AgCd2CCl (P4/mmm)

This crystal was built from AgCd2CCl (P4mm; itself a randomly generated crystal) by rearranging the Ag and Cd atoms into a pattern of space group Pmm2.

Structure relaxed by r2SCAN in our DFT code. Also run on that structure: the hybrid B3LYP (our DFT code). Relaxed separately: PBE (our DFT code) and the machine-learned potential MACE-MPA-0.

Computing times, on virtual CPUs of a shared Intel Xeon (Granite Rapids) server
Method | k-points | One run
r2SCAN (our DFT code) | 6×6×6 | 32 s on 1 CPU
r2SCAN (VASP) | 6×6×6 | not given
PBE (our DFT code) | 6×6×6 | 38 s on 1 CPU
LAK (VASP) | 6×6×6 | not given
B3LYP (our DFT code) | 3×3×3 | 59 s on 1 CPU
MACE-MPA-0 | n/a | under 1 s on 1 CPU
One run is the wall time to compute the 5-atom cell from scratch, at fixed geometry with those k-points, plus any analysis of its bands, orbitals and charges, which differs between methods.

The formation energy's elemental references include diamond-cubic C.

data_AgCd2CCl
_symmetry_space_group_name_H-M 'P4/mmm'
_symmetry_Int_Tables_number 123
_cell_length_a 4.557
_cell_length_b 4.557
_cell_length_c 4.437
_cell_angle_alpha 90
_cell_angle_beta 90
_cell_angle_gamma 90
loop_
_atom_site_label
_atom_site_fract_x
_atom_site_fract_y
_atom_site_fract_z
C1 0 0 0.5
Cl1 0.5 0.5 0
Cd1 0 0.5 0.5
Ag1 0 0 0

Cd has 2 C at 2.28 and 4 Cl at 3.18 Å; Ag has 2 C at 2.22 and 4 Cl at 3.22 Å.

Property | Method and value
Band gap (eV) | r2SCAN gives 1.03, B3LYP gives 1.91, PBE gives 0.68
Formation energy (eV/atom) | r2SCAN gives 0.178, PBE gives 0.280, MACE-MPA-0 gives 0.290
Volume per atom (Å³) | r2SCAN gives 18.43, PBE gives 18.87, MACE-MPA-0 gives 19.27
Bulk modulus (GPa) | PBE gives 72, MACE-MPA-0 gives 67
Harmonic-mean electron mass (m_e) | PBE gives 0.173
Harmonic-mean hole mass (m_e) | r2SCAN gives 0.45, PBE gives 0.42
Shear modulus (GPa) | PBE gives 24, MACE-MPA-0 gives 23

In r2SCAN the valence edge is mainly Cl p, Ag s and Ag d.

At 0 K, PBE finds it unstable, with imaginary vibration at the zone centre (down to 72i cm⁻¹). In r2SCAN it is unstable against its elements.